Relaxed structures: amorphous SiO2/HfO2 with an oxide layer of 75% Pm and 25% Ga

Each slab has the added oxide between SiO2 below and HfO2 above. Learned potentials melted, quenched and relaxed it. DFT then relaxed only its middle, for up to 12 steps.

A slab (Ga2Hf24O108Pm6Si24), relaxed in r2SCAN:
164
Lattice="10.5 0 0 0 10.5 0 0 0 29" pbc="T T F"
O 0.8 4.905 5.114
O 2.121 7.28 5.098
O 3.674 9.359 5.403
O 4.831 1.484 5.507
O 0.813 2.128 5.459
O 10.127 7.461 5.469
O 3.021 3.514 5.574
Si 0.868 6.426 5.681
O 6.137 9.443 5.738
Si 1.425 3.586 5.862
O 0.05 10.174 5.872
Si 4.831 10.38 5.981
Si 3.241 7.932 6.069
O 5.405 4.219 6.247
Si 4.372 2.923 6.263
O 4.287 6.705 6.254
Si 9.913 8.779 6.422
O 6.742 6.724 6.49
Si 0.687 0.964 6.609
Si 6.857 8.357 6.734
O 8.355 8.876 6.652
Si 5.452 5.758 6.861
O 1.055 6.288 7.3
O 2.126 0.716 7.352
O 1.073 3.748 7.437
O 2.691 8.242 7.587
O 4.603 10.493 7.574
O 10.264 1.556 7.833
O 4.023 2.496 7.806
O 0.096 8.623 7.885
Si 3.498 0.993 8.204
Si 1.317 7.613 8.19
O 6.269 8.581 8.22
O 5.309 5.519 8.467
Si 0.381 2.865 8.592
O 9.626 3.514 9.447
O 1.788 7.495 9.748
O 3.368 0.735 9.769
O 1.418 2.703 9.793
Si 4.744 4.919 9.83
Si 6.067 8.688 9.807
O 3.589 3.838 9.913
O 4.43 8.616 10.088
O 6.809 10.047 10.287
O 6.015 4.272 10.541
Si 3.294 7.553 10.529
O 4.096 6.172 10.584
O 6.845 7.466 10.553
O 8.095 1.82 10.719
Si 9.148 3.034 10.941
Si 2.38 3.407 10.896
Si 2.822 0.619 11.334
Si 7.687 0.379 11.371
O 1.386 10.43 11.433
O 8.294 4.285 11.662
O 1.914 4.763 11.711
O 2.769 2.191 11.878
Si 6.71 4.46 11.949
O 2.665 7.52 12.031
O 10.225 2.812 12.104
Pm 0.225 8.539 12.092
O 8.993 10.256 12.074
Si 7.22 7.363 12.165
O 3.91 10.361 12.21
O 8.788 7.165 12.423
O 6.546 0.771 12.501
O 6.486 5.918 12.619
Si 2.407 5.982 12.74
O 6.453 8.553 12.895
O 6.054 3.444 13.044
Ga 5.11 9.698 13.305
O 1.03 6.448 13.486
Si 6.583 1.974 13.61
Pm 9.784 4.858 13.653
O 3.592 5.612 13.701
Pm 10.225 1.075 13.774
O 8.068 2.252 14.105
O 0.514 9.263 14.082
O 5.444 1.34 14.624
O 4.393 8.912 14.77
Pm 5.503 5.262 14.939
O 10.357 3.219 15.048
O 7.925 4.819 15.036
Pm 1.496 7.801 15.462
O 9.135 0.786 15.794
O 6.794 7.124 15.807
O 10.405 6.28 15.992
Hf 8.64 2.904 16.116
Hf 5.26 8.283 16.435
O 3.234 0.853 16.454
O 4.737 3.724 16.49
Hf 5.044 1.672 16.562
O 4.271 6.467 16.564
Hf 8.521 6.397 16.698
O 1.092 9.818 16.672
Ga 9.808 10.189 16.999
O 5.844 10.22 17.074
O 6.89 2.465 17.221
O 9.304 8.383 17.249
O 8.87 4.565 17.335
Si 2.445 10.334 17.401
O 3.218 8.856 17.556
O 9.878 2.387 17.793
O 2.621 3.522 17.907
Pm 0.549 4.483 17.909
Hf 4.023 5.061 18.034
O 2.171 6.199 18.326
O 6.1 8.079 18.317
O 6.154 4.99 18.518
O 2.162 0.532 18.829
O 4.853 1.418 18.775
O 8.467 6.627 18.874
O 9.739 10.392 18.858
Hf 6.045 10.082 19.091
Hf 6.34 2.947 19.169
Hf 9.513 8.365 19.294
O 7.423 1.082 19.439
Hf 2.867 7.791 19.396
Hf 9.345 1.789 19.549
Hf 2.785 2.307 19.45
O 4.399 6.454 19.607
Hf 6.46 6.682 19.604
O 0.913 3.215 19.914
O 4.389 3.639 19.885
O 0.977 8.464 19.879
O 8.101 3.491 19.969
O 7.723 8.925 20.012
O 4.416 9.177 19.993
O 2.691 2.326 21.562
O 6.188 2.328 21.564
O 9.69 2.322 21.567
O 2.69 7.574 21.578
O 6.189 7.575 21.579
O 9.689 7.571 21.577
O 9.693 4.85 21.764
O 2.69 4.852 21.763
O 6.196 4.852 21.768
O 2.691 10.1 21.766
O 6.193 10.1 21.768
O 9.691 10.095 21.771
Hf 0.941 3.737 22.048
Hf 4.441 3.74 22.048
Hf 7.943 3.738 22.052
Hf 0.942 8.986 22.062
Hf 4.441 8.987 22.062
Hf 7.94 8.985 22.064
Hf 2.692 1.076 23.148
Hf 6.192 1.076 23.149
Hf 9.692 1.071 23.15
Hf 2.692 6.319 23.158
Hf 6.193 6.321 23.159
Hf 9.693 6.318 23.158
O 0.944 2.366 23.519
O 4.438 2.368 23.519
O 7.937 2.365 23.521
O 0.942 7.613 23.534
O 4.44 7.613 23.534
O 7.937 7.612 23.535
O 0.941 5.172 23.579
O 4.441 5.173 23.578
O 7.947 5.172 23.582
O 0.942 10.428 23.58
O 4.442 10.429 23.579
O 7.942 10.427 23.584

A slab (Ga2Hf24O108Pm6Si24), relaxed in r2SCAN:
164
Lattice="10.5 0 0 0 10.5 0 0 0 29" pbc="T T F"
O 8.537 1.519 5.157
O 7.627 9.33 5.193
O 7.318 6.586 5.259
O 8.149 4.062 5.432
O 9.685 7.836 5.389
O 0.241 3.421 5.5
O 1.026 5.926 5.663
Si 9.214 2.897 5.816
O 5.529 4.662 5.804
Si 8.112 7.9 5.824
Si 7.677 0.293 5.888
Si 7.079 5.138 5.994
O 2.837 4.144 6.051
Si 0.442 7.311 6.242
O 6.146 0.677 6.321
Si 1.261 4.443 6.301
O 1.574 8.473 6.508
Si 4.309 4.074 6.73
O 4.557 2.524 7.042
O 8.451 0.153 7.306
O 9.367 2.627 7.414
O 7.882 7.853 7.444
Si 5.653 1.527 7.641
O 7.405 5.312 7.585
O 10.353 6.924 7.693
O 3.285 7.091 7.806
O 0.984 4.418 7.921
Si 2.449 8.462 7.891
Si 8.473 1.536 8.174
O 7.002 2.208 8.244
O 4.376 4.827 8.164
O 3.362 9.729 8.239
Si 7.291 6.694 8.434
O 5.745 7.101 8.582
Si 0.11 5.58 8.714
Si 4.351 6.326 8.74
O 4.957 0.939 8.925
O 1.603 8.507 9.275
O 9.479 4.647 9.446
O 9.243 1.066 9.508
Si 3.922 10.444 9.607
O 7.857 6.507 9.923
O 0.617 6.324 10.083
O 9.735 8.798 10.107
O 3.748 6.268 10.216
O 2.635 0.524 10.392
Si 0.608 7.935 10.385
Si 9.37 10.324 10.533
Si 8.375 5.102 10.568
O 7.344 3.896 10.701
O 5.002 9.78 10.717
O 4.789 4.021 11.155
O 7.887 10.277 11.226
O 6.054 1.675 11.268
Si 6.257 0.104 11.504
O 0.09 0.242 11.536
Si 6.136 3.268 11.625
Si 4.194 5.483 11.601
Si 1.694 0.71 11.73
O 1.054 8.035 11.932
O 8.994 5.4 12.051
O 1.674 2.197 12.237
O 5.272 6.455 12.262
O 2.859 5.244 12.464
Pm 1.004 4.242 12.692
O 2.314 10.11 12.788
O 6.198 10.06 12.997
O 6.408 3.451 13.174
O 8.544 7.907 13.151
Pm 4.721 8.303 13.297
Si 1.532 8.757 13.335
Si 8.895 6.398 13.417
Pm 8.536 10.151 13.858
O 10.402 5.98 13.967
O 9.409 1.969 14.176
O 2.609 7.927 14.179
O 0.292 9.226 14.271
O 7.893 5.802 14.609
Pm 7.472 3.217 15.033
O 1.206 3.729 15.016
O 5.21 7.139 15.111
O 7.025 1.038 15.213
O 7.227 9.005 15.471
Ga 6.944 7.127 15.579
Hf 0.157 2.032 15.712
O 4.758 10.155 15.652
Hf 0.189 5.395 15.9
Si 6.339 10.307 15.982
Ga 0.242 8.965 16.14
O 9.644 0.079 16.214
O 2.072 1.45 16.223
O 9.418 3.735 16.256
O 9.782 7.282 16.296
Pm 3.228 3.646 16.704
O 1.955 5.651 16.691
Pm 3.571 7.285 16.66
O 1.97 9.082 16.852
Hf 3.39 0.158 17.12
O 4.62 5.302 17.396
O 7.048 6.88 17.401
O 6.911 3.538 17.543
O 6.721 0.033 17.582
O 4.471 1.845 17.582
O 10.318 1.97 17.793
O 10.233 5.37 17.938
O 10.269 8.925 18.044
O 4.391 9.006 17.958
Hf 8.94 0.108 18.212
Hf 8.955 7.142 18.243
Hf 8.855 3.65 18.299
O 2.171 3.642 18.744
Hf 6.02 5.39 18.828
O 2.306 0.267 18.981
O 8.062 1.801 18.998
Hf 6.008 1.99 18.952
O 2.314 7.161 19.021
O 8.009 8.873 18.958
O 8.061 5.36 19.091
Hf 5.979 8.984 19.169
Hf 1.15 1.943 19.331
Hf 1.255 5.477 19.273
Hf 1.347 8.908 19.257
O 5.263 3.691 19.714
O 5.357 7.124 19.698
O 10.331 0.243 19.774
O 5.281 0.259 19.793
O 10.336 3.625 19.821
O 10.38 7.134 19.802
O 1.118 1.932 21.407
O 6.365 1.936 21.386
O 1.116 5.436 21.409
O 6.363 5.441 21.388
O 1.117 8.938 21.408
O 6.363 8.947 21.384
O 3.836 1.939 21.59
O 9.09 1.933 21.594
O 3.834 5.44 21.586
O 9.091 5.437 21.596
O 3.834 8.94 21.588
O 9.09 8.936 21.592
Hf 4.953 0.19 21.869
Hf 10.208 0.185 21.889
Hf 4.952 3.69 21.869
Hf 10.205 3.685 21.891
Hf 4.951 7.191 21.867
Hf 10.206 7.188 21.891
Hf 2.372 1.936 22.988
Hf 7.613 1.934 22.975
Hf 2.373 5.437 22.989
Hf 7.613 5.438 22.976
Hf 2.372 8.938 22.989
Hf 7.614 8.938 22.973
O 6.321 0.194 23.345
O 6.32 3.692 23.343
O 6.321 7.197 23.338
O 1.077 0.189 23.366
O 3.522 0.186 23.406
O 8.763 0.184 23.407
O 1.075 3.687 23.365
O 3.52 3.689 23.404
O 8.759 3.684 23.407
O 1.077 7.189 23.366
O 3.521 7.187 23.405
O 8.761 7.188 23.409

A slab (Ga2Hf24O108Pm6Si24), relaxed in r2SCAN:
164
Lattice="10.5 0 0 0 10.5 0 0 0 29" pbc="T T F"
O 0.289 7.352 5.203
O 8.168 8.371 5.202
O 5.524 9.154 5.333
O 7.539 0.433 5.361
O 8.546 5.795 5.411
O 2.95 8.216 5.408
O 7.878 3.098 5.737
Si 9.219 7.242 5.736
Si 7.068 9.426 5.803
O 3.415 0.221 6.064
O 9.895 1.526 6.13
O 10.325 4.081 6.108
Si 1.636 7.568 6.129
Si 4.06 9.236 6.062
Si 8.265 1.59 6.238
Si 8.732 4.411 6.229
O 1.94 2.366 6.256
Si 0.412 2.685 6.673
O 2.099 6.208 6.902
Si 2.875 1.327 7.107
O 1.203 8.597 7.319
O 9.375 7.399 7.353
O 7.112 9.356 7.435
O 4.313 8.902 7.614
O 7.849 1.303 7.817
O 4.19 2.051 7.753
O 8.316 4.594 7.773
Si 10.303 8.498 8.117
O 9.588 9.929 8.067
O 1.874 0.763 8.297
O 0.317 2.795 8.302
O 5.764 4.244 8.302
O 3.12 4.274 8.327
Si 2.657 5.803 8.377
Si 8.041 10.284 8.403
Si 4.426 3.384 8.656
O 3.954 6.67 8.833
Si 7.247 4.445 9.029
Si 4.372 8.19 9.049
Si 1.029 1.766 9.336
O 1.477 5.949 9.459
O 0.038 8.136 9.665
O 5.825 8.206 9.761
O 7.656 10.149 9.932
O 7.158 5.663 10.026
O 7.551 3.148 10.096
O 3.369 8.886 10.136
O 4.409 2.856 10.177
O 0.205 0.788 10.355
O 1.701 2.807 10.438
Si 0.665 6.889 10.47
Si 6.808 9.056 10.74
O 4.278 5.448 11.133
O 9.971 6.052 11.117
Si 4.38 3.909 11.38
O 1.664 7.498 11.621
O 7.675 8.05 11.62
Si 2.711 8.729 11.593
Si 7.408 3.132 11.721
O 5.84 9.865 11.758
Si 0.538 0.394 11.909
Si 1.59 3.09 12.035
Pm 6.253 6.19 11.99
O 1.996 10.115 12.015
O 5.837 3.634 12.14
O 8.351 4.365 12.363
O 7.582 1.77 12.535
O 3.195 3.405 12.476
O 0.612 4.267 12.533
Si 9.77 5.222 12.489
O 1.034 1.742 12.73
O 9.979 10.066 12.699
O 3.78 8.616 12.845
Si 5.225 9.37 13.174
O 9.637 6.287 13.691
Pm 8.584 8.646 13.688
O 5.127 5.497 13.915
O 6.125 8.248 13.893
O 5.057 0.261 13.986
Ga 6.72 1.278 14.121
Hf 4.478 3.64 14.394
Pm 2.552 0.062 14.82
O 6.062 2.736 14.912
O 8.014 0.285 15.034
O 3.007 2.297 15.113
O 0.533 1.414 15.638
Pm 4.834 6.9 15.71
O 8.479 7.835 15.736
O 0.952 8.953 15.694
Ga 9.235 1.393 15.923
O 0.937 4.566 15.851
Pm 10.394 6.577 15.929
O 4 4.564 16.02
O 3.824 9.035 16.007
Hf 1.611 2.937 16.476
O 8.477 2.887 16.581
O 2.508 0.479 17.448
Pm 7.795 9.189 17.361
O 9.518 0.294 17.538
O 5.785 8.079 17.489
Hf 0.805 9.616 17.502
O 9.213 5.481 17.619
O 6.16 5.552 17.563
O 3.328 6.322 17.568
O 5.939 0.198 17.715
Hf 7.706 4.124 17.9
Hf 4.361 4.485 17.949
Hf 4.277 9.46 17.929
O 10.169 8.043 18.011
O 2.953 3.109 18.212
O 5.801 3.092 18.285
O 0.597 2.433 18.413
O 2.279 8.703 18.52
Hf 2.379 1.478 19.216
Hf 9.456 6.61 19.25
Hf 6.095 6.909 19.224
Hf 6.23 1.403 19.251
Hf 9.562 1.438 19.269
O 8.05 2.72 19.317
Hf 2.697 6.949 19.311
O 7.816 7.895 19.252
O 4.251 0.557 19.646
O 4.462 8.132 19.582
O 0.787 0.235 19.736
O 7.854 0.22 19.732
O 0.88 5.94 19.697
O 7.744 5.396 19.751
O 4.344 5.479 19.767
O 2.576 1.458 21.4
O 6.072 1.455 21.399
O 9.575 1.453 21.399
O 2.568 6.707 21.395
O 6.075 6.704 21.397
O 9.577 6.704 21.397
O 2.574 4.18 21.59
O 6.075 4.178 21.59
O 9.575 4.175 21.586
O 2.575 9.432 21.591
O 6.074 9.428 21.589
O 9.575 9.428 21.588
Hf 0.826 0.048 21.882
Hf 4.325 0.049 21.883
Hf 7.825 0.046 21.881
Hf 0.824 5.298 21.879
Hf 4.324 5.296 21.878
Hf 7.826 5.295 21.879
Hf 2.574 2.713 22.983
Hf 6.074 2.711 22.982
Hf 9.575 2.711 22.981
Hf 2.573 7.961 22.979
Hf 6.074 7.961 22.979
Hf 9.575 7.96 22.98
O 4.32 6.671 23.346
O 7.826 6.669 23.349
O 0.825 1.42 23.354
O 4.325 1.421 23.355
O 7.824 1.419 23.351
O 0.822 3.862 23.408
O 4.324 3.863 23.408
O 7.826 3.862 23.409
O 0.824 6.669 23.353
O 0.823 9.111 23.409
O 4.325 9.111 23.408
O 7.824 9.11 23.408

A slab (Ga2Hf24O108Pm6Si24), relaxed in r2SCAN:
164
Lattice="10.5 0 0 0 10.5 0 0 0 29" pbc="T T F"
O 8.62 4.161 5.052
O 5.714 4.137 5.244
O 0.747 5.16 5.21
O 2.702 7.331 5.337
O 5.277 7.773 5.523
O 3.892 2.138 5.672
Si 7.195 4.681 5.722
O 7.341 6.293 5.661
O 3.81 9.864 5.849
Si 10.064 4.243 5.871
Si 2.022 5.938 5.926
O 3.202 4.806 5.96
Si 4.367 3.67 6.094
Si 3.845 8.242 6.091
O 0.061 2.708 6.22
O 7.486 8.92 6.309
Si 6.628 7.547 6.377
O 9.301 0.423 6.49
Si 3.911 0.792 6.63
Si 8.727 9.537 7.141
O 9.757 8.275 7.223
Si 9.943 1.676 7.345
O 7.202 4.192 7.26
O 9.688 4.899 7.323
O 1.394 6.51 7.309
O 2.667 0.768 7.64
O 5.21 1.019 7.625
O 4.679 3.568 7.684
O 3.847 7.892 7.695
O 6.277 7.185 7.944
Si 0.535 7.675 8.03
Si 8.517 4.153 8.18
O 8.979 2.593 8.296
O 1.433 8.998 8.273
O 0.371 0.977 8.476
Si 5.148 2.332 8.612
O 8.257 10.079 8.591
Si 1.675 0.043 8.677
Si 4.896 7.31 8.802
O 10.424 6.992 9.346
O 6.517 2.437 9.515
O 8.383 5.165 9.472
O 5.255 8.629 9.704
O 4 2.133 9.81
O 4.211 6.211 9.789
O 2.289 0.089 10.144
Si 9.051 6.54 10.078
O 8.003 7.81 10.132
Si 8.203 9.507 10.108
O 9.687 9.525 10.715
O 7.315 0.18 10.844
Si 3.434 0.991 10.809
Si 7.186 1.868 10.98
Si 4.899 8.96 11.25
Si 3.529 6.525 11.278
O 4.557 0.023 11.417
O 1.989 6.015 11.369
O 8.538 2.549 11.534
O 9.729 6.052 11.521
O 3.524 8.113 11.539
O 2.701 1.766 12.06
O 6.073 2.216 12.129
Si 0.667 6.588 12.186
O 6.046 8.403 12.217
O 0.69 8.18 12.341
Si 10.106 9.422 12.279
O 0.342 0.355 12.383
O 4.497 5.827 12.41
Pm 4.363 3.383 12.928
Si 1.562 1.077 13.12
Pm 9.685 3.843 13.193
Ga 5.818 6.955 13.278
O 8.94 9.163 13.339
O 0.623 5.791 13.579
O 7.235 5.791 13.57
O 0.94 2.391 13.806
O 2.275 10.47 14.02
O 4.658 1.816 14.396
Pm 6.93 1.305 14.492
O 7.851 3.401 14.506
O 5.43 4.316 14.897
Si 6.998 4.773 14.858
O 5.836 7.889 14.891
O 2.996 6.846 15.149
O 2.721 3.823 15.323
Pm 8.32 8.154 15.315
O 0.007 4.107 15.424
Ga 1.426 9.662 15.406
Hf 1.602 5.472 15.456
O 0.322 0.717 15.935
O 0.004 8.618 15.904
O 7.965 10.304 15.967
Hf 1.079 2.554 16.101
Hf 4.436 2.772 16.169
O 7.401 5.633 16.171
Hf 4.351 7.797 16.196
O 2.921 9.317 16.399
O 6.095 1.727 16.517
O 2.881 1.685 16.941
O 1.462 5.418 17.388
Hf 9.837 10.181 17.413
O 5.018 6.535 17.537
O 4.936 3.898 17.804
O 8.486 8.693 17.822
O 4.888 9.243 17.777
O 0.389 2.756 17.953
O 8.075 3.775 18.029
Pm 6.705 0.176 18.101
Hf 6.596 5.116 18.069
Hf 3.239 10.475 18.116
O 1.197 9.946 18.244
O 8.828 0.96 18.583
O 4.661 1.255 18.983
Hf 9.327 2.884 19.109
Hf 1.333 5.362 19.318
O 7.07 6.602 19.303
O 10.399 6.96 19.408
O 2.57 6.955 19.51
Pm 4.898 7.721 19.563
Hf 4.609 3.138 19.667
Hf 8.478 7.958 19.708
Hf 1.249 8.49 19.728
O 2.976 4.221 20.046
O 6.253 4.173 20.02
O 6.757 9.253 20.046
O 3.091 9.535 19.987
O 10.217 4.358 20.13
O 9.962 9.4 20.162
O 1.312 2.959 21.768
O 4.81 2.964 21.766
O 8.319 2.958 21.768
O 1.315 8.208 21.776
O 4.814 8.212 21.774
O 8.323 8.207 21.777
O 1.31 0.236 21.971
O 4.812 0.238 21.966
O 8.315 0.234 21.97
O 1.313 5.486 21.969
O 4.815 5.49 21.961
O 8.315 5.487 21.966
Hf 3.064 4.376 22.25
Hf 6.563 4.377 22.249
Hf 10.064 4.373 22.254
Hf 3.061 9.624 22.259
Hf 6.562 9.625 22.258
Hf 10.064 9.622 22.262
Hf 1.311 1.713 23.356
Hf 4.811 1.714 23.35
Hf 8.313 1.711 23.354
Hf 1.315 6.959 23.361
Hf 4.816 6.96 23.356
Hf 8.317 6.958 23.36
O 3.061 3.008 23.725
O 6.56 3.007 23.72
O 10.062 3.007 23.73
O 3.063 8.256 23.732
O 6.565 8.256 23.73
O 10.067 8.254 23.739
O 3.062 0.568 23.781
O 6.56 0.567 23.779
O 10.061 0.565 23.784
O 3.068 5.813 23.778
O 6.564 5.814 23.777
O 10.063 5.812 23.782

A slab (Ga2Hf24O108Pm6Si24), relaxed in r2SCAN:
164
Lattice="10.5 0 0 0 10.5 0 0 0 29" pbc="T T F"
O 6.755 5.609 5.205
O 3.919 6.022 5.195
O 9.316 6.219 5.212
O 10.026 8.776 5.211
O 8.464 3.611 5.379
O 1.366 6.71 5.378
O 8.96 0.891 5.594
Si 8.218 5.173 5.778
Si 10.4 7.28 5.779
O 2.693 2.35 5.892
O 5.055 3.831 5.946
Si 5.292 5.45 5.878
O 0.951 0.298 6.059
Si 9.948 10.167 6.061
Si 2.692 6.386 6.229
Si 8.991 2.382 6.298
O 4.995 1.237 6.586
Si 4.161 2.634 6.564
O 0.071 2.704 6.571
Si 1.38 1.749 6.657
O 3.12 7.67 7.123
O 5.401 6.365 7.245
O 5.299 9.043 7.197
O 2.547 5.173 7.322
O 8.339 5.241 7.397
O 10.437 7.407 7.41
O 9.418 9.768 7.56
Si 5.199 0.071 7.712
O 8.08 2.36 7.652
Si 4.609 7.704 7.78
O 3.86 3.095 8.086
O 1.715 1.569 8.221
O 6.625 0.3 8.42
Si 9.597 8.398 8.41
O 3.906 0.121 8.691
Si 3.162 4.442 8.65
O 8.208 7.57 8.679
Si 8.342 5.941 8.838
Si 7.187 1.766 8.873
O 6.163 2.977 9.139
O 4.51 5.053 9.332
Si 2.699 0.931 9.377
O 4.444 7.826 9.389
O 7.105 5.397 9.729
O 9.691 5.68 9.725
O 10.457 8.638 9.705
O 2.081 4.508 9.836
Si 5.846 4.349 9.944
O 1.951 10.234 10.171
O 7.676 1.385 10.367
O 10.066 0.662 10.501
O 3.186 1.951 10.549
Si 0.483 9.842 10.615
Si 4.334 7.668 11.017
Si 2.373 5.134 11.32
Si 9.875 5.819 11.344
Si 8.744 0.811 11.401
O 3.31 6.424 11.357
O 5.713 4.199 11.514
O 5.819 7.416 11.605
O 9.352 7.274 11.821
O 0.902 5.558 11.875
O 3.887 9.004 11.869
O 9.036 4.714 12.128
O 0.392 9.28 12.117
O 8.399 9.869 12.138
Si 2.902 2.215 12.153
O 2.734 3.877 12.316
O 8.862 1.949 12.549
O 1.461 1.602 12.589
Pm 6.968 5.65 12.603
Si 9.348 8.57 12.875
Pm 5.943 9.319 13.057
O 3.949 1.555 13.182
Pm 2.259 9.836 13.479
Pm 0.294 3.418 13.575
O 7.848 7.949 13.587
Si 7.883 2.245 13.858
O 6.773 1.082 13.961
O 7.26 3.759 14.006
O 2.5 7.648 14.162
O 10.167 8.598 14.281
O 5.484 7.383 14.526
O 4.365 9.852 14.763
O 9.104 2.433 14.93
O 9.919 5.165 15.02
Pm 4.995 1.524 15.289
Ga 7.181 7.661 15.286
O 1.579 2.806 15.379
Pm 0.697 7.1 15.576
Hf 3.824 7.955 15.573
Hf 8.373 4.189 15.877
O 7.036 9.261 16.108
O 7.35 6.05 16.152
O 2.174 9.166 16.204
O 6.714 2.864 16.402
O 2.884 6.26 16.456
Hf 1.079 2.555 17.198
O 9.608 3.47 17.305
O 4.967 7.92 17.558
O 0.034 8.159 17.614
O 0.288 0.715 17.699
O 5.459 0.834 17.704
Ga 1.266 9.6 17.746
O 4.974 4.552 17.843
O 2.881 2.031 17.998
Hf 6.519 9.511 17.969
O 1.244 4.366 18.146
Hf 2.997 5.187 18.078
Hf 6.271 6.161 18.066
Hf 6.42 2.971 18.346
O 7.608 4.738 18.522
O 7.537 7.661 18.536
O 8.195 10.02 18.832
O 2.745 9.712 18.931
Hf 3.997 0.924 19.216
Hf 9.566 4.25 19.208
O 2.532 6.665 19.205
Hf 9.384 8.04 19.247
Hf 9.505 0.927 19.346
O 8.088 2.373 19.253
Hf 3.885 8.029 19.42
O 10.044 6.163 19.672
O 5.258 9.667 19.741
O 5.151 2.484 19.806
O 0.137 2.626 19.798
O 5.289 6.474 19.77
O 0.032 9.651 19.85
O 4.022 0.921 21.442
O 9.272 0.926 21.439
O 4.026 4.421 21.442
O 9.275 4.427 21.441
O 4.028 7.927 21.445
O 9.279 7.919 21.442
O 1.297 0.92 21.635
O 6.547 0.922 21.639
O 1.301 4.421 21.637
O 6.551 4.422 21.636
O 1.306 7.92 21.636
O 6.553 7.92 21.638
Hf 0.183 2.671 21.923
Hf 5.433 2.672 21.926
Hf 0.185 6.172 21.926
Hf 5.437 6.171 21.926
Hf 0.186 9.669 21.922
Hf 5.434 9.67 21.927
Hf 2.768 0.92 23.024
Hf 8.018 0.922 23.024
Hf 2.768 4.419 23.026
Hf 8.02 4.422 23.025
Hf 2.772 7.92 23.027
Hf 8.022 7.92 23.026
O 4.06 2.671 23.394
O 9.31 2.674 23.392
O 4.063 6.169 23.395
O 9.314 6.171 23.398
O 4.063 9.672 23.4
O 9.312 9.673 23.39
O 1.619 2.669 23.452
O 6.87 2.673 23.453
O 1.622 6.171 23.456
O 6.873 6.171 23.455
O 1.621 9.669 23.451
O 6.872 9.67 23.452

A slab (Ga2Hf24O108Pm6Si24), relaxed in r2SCAN:
164
Lattice="10.5 0 0 0 10.5 0 0 0 29" pbc="T T F"
O 10.09 9.16 5.098
O 9.346 1.275 5.183
O 10.116 6.56 5.168
O 9.196 4.045 5.314
O 2.081 8.043 5.408
Si 0.441 7.893 5.68
O 7.469 5.895 5.848
Si 9.2 10.285 5.874
Si 9.087 5.543 5.959
O 4.703 9.292 5.998
O 7.614 9.796 5.971
Si 9.341 2.633 6.103
O 5.853 1.203 6.165
O 4.55 5.86 6.155
Si 3.198 8.731 6.48
Si 6.062 10.117 6.51
O 5.995 3.833 6.625
Si 6.083 5.442 6.622
O 0.166 2.857 7.005
Si 6.465 2.39 7.108
O 8.076 2.392 7.083
O 2.293 9.936 7.074
O 0.282 7.858 7.321
O 10.027 10.475 7.279
O 1.754 5.787 7.423
Si 3.392 6.002 7.356
O 9.614 5.577 7.536
O 3.493 7.612 7.633
Si 1.002 10.329 7.974
O 6.267 6.156 8.065
Si 0.398 6.431 8.132
O 6.15 9.936 8.126
O 3.85 4.76 8.326
Si 0.568 2.601 8.547
O 1.461 1.271 8.555
O 6.029 2.026 8.625
Si 6.332 0.578 9.294
O 1.565 3.665 9.258
O 0.894 9.422 9.318
O 9.686 2.558 9.369
Si 6.208 6.428 9.645
Si 2.987 4.324 9.685
O 0.14 6.366 9.677
O 5.162 7.648 9.908
O 7.807 0.698 9.985
O 7.67 6.948 10.195
O 5.256 10.476 10.36
Si 9.107 1.543 10.493
O 3.996 3.388 10.555
O 5.965 5.117 10.551
O 2.684 5.586 10.66
O 9.284 8.853 10.846
Si 0.245 9.55 10.783
Si 5.206 8.924 10.882
O 10.3 0.61 11.026
Pm 9.249 5.191 11.179
Si 8.052 8.022 11.409
Si 5.184 4.004 11.496
O 8.756 2.664 11.601
O 6.66 8.848 11.667
O 6.201 2.763 11.762
O 1.301 9.039 11.874
O 4.038 8.938 11.964
Si 2.022 5.58 12.18
O 0.446 5.549 12.262
O 8.551 7.125 12.628
Si 7.542 2.829 12.722
Si 2.604 8.583 12.768
O 2.405 4.148 12.865
O 4.802 4.675 12.921
O 2.573 6.958 12.896
O 7.871 4.291 13.265
Pm 5.78 0.011 13.553
O 7.498 1.569 13.69
Si 3.63 3.966 13.95
O 2.75 9.456 14.077
O 4.241 2.481 14.192
O 7.547 9.308 14.254
Hf 8.942 7.874 14.607
O 10.486 6.457 14.926
O 3.061 4.804 15.224
O 10.022 9.425 15.357
O 5.816 0.287 15.64
Pm 7.851 4.485 15.621
Pm 8.322 0.585 15.805
O 7.766 6.916 15.828
Ga 4.712 1.817 15.971
O 9.303 2.778 16.02
Hf 1.471 5.939 16.018
Pm 1.649 10.103 16.029
O 6.149 3.119 16.236
O 2.857 1.657 16.366
O 2.425 7.593 16.404
Pm 6.257 8.285 17.426
O 0.39 1.022 17.54
O 0.386 6.334 17.717
O 1.145 3.822 17.823
O 4.207 9.439 17.817
O 8.247 9.486 17.756
O 4.962 1.398 17.862
O 7.893 1.581 17.927
Ga 2.693 2.668 17.933
Hf 9.768 2.656 18.013
O 8.024 4.183 17.956
O 4.234 3.815 18.127
O 1 9.034 18.121
Hf 6.243 2.877 18.327
O 4.697 6.82 18.344
Hf 2.92 8.027 18.367
Hf 9.633 7.95 18.465
O 7.757 7.02 18.577
O 2.601 1.317 19.251
Hf 0.888 0.174 19.435
Hf 4.51 0.226 19.436
Hf 7.913 0.236 19.502
Hf 0.916 5.228 19.478
Hf 4.22 5.243 19.513
Hf 8.126 5.382 19.572
O 2.512 6.499 19.591
O 9.715 1.352 19.721
O 6.203 9.41 19.75
O 6.27 1.514 19.917
O 9.733 4.006 19.856
O 6.194 4.425 19.863
O 9.822 6.575 19.935
O 2.585 4.059 20.047
O 9.643 9.298 19.971
O 2.765 9.354 19.991
O 0.926 5.236 21.623
O 4.442 5.233 21.625
O 7.931 5.238 21.626
O 0.931 10.488 21.626
O 4.443 10.483 21.63
O 7.943 10.488 21.628
O 0.932 2.712 21.817
O 4.435 2.707 21.814
O 7.932 2.711 21.819
O 0.937 7.963 21.812
O 4.44 7.96 21.818
O 7.938 7.961 21.823
Hf 2.683 3.826 22.104
Hf 6.184 3.83 22.109
Hf 9.681 3.831 22.107
Hf 2.688 9.079 22.109
Hf 6.191 9.078 22.112
Hf 9.688 9.083 22.11
Hf 0.932 1.246 23.208
Hf 4.436 1.245 23.209
Hf 7.935 1.245 23.209
Hf 0.934 6.496 23.203
Hf 4.437 6.492 23.206
Hf 7.937 6.493 23.21
O 2.684 2.395 23.634
O 6.181 2.396 23.638
O 9.683 2.397 23.636
O 2.684 5.203 23.568
O 6.186 5.203 23.582
O 9.681 5.204 23.578
O 2.685 7.643 23.634
O 6.185 7.645 23.64
O 9.691 7.646 23.636
O 2.685 10.454 23.577
O 6.191 10.455 23.581
O 9.688 10.454 23.583
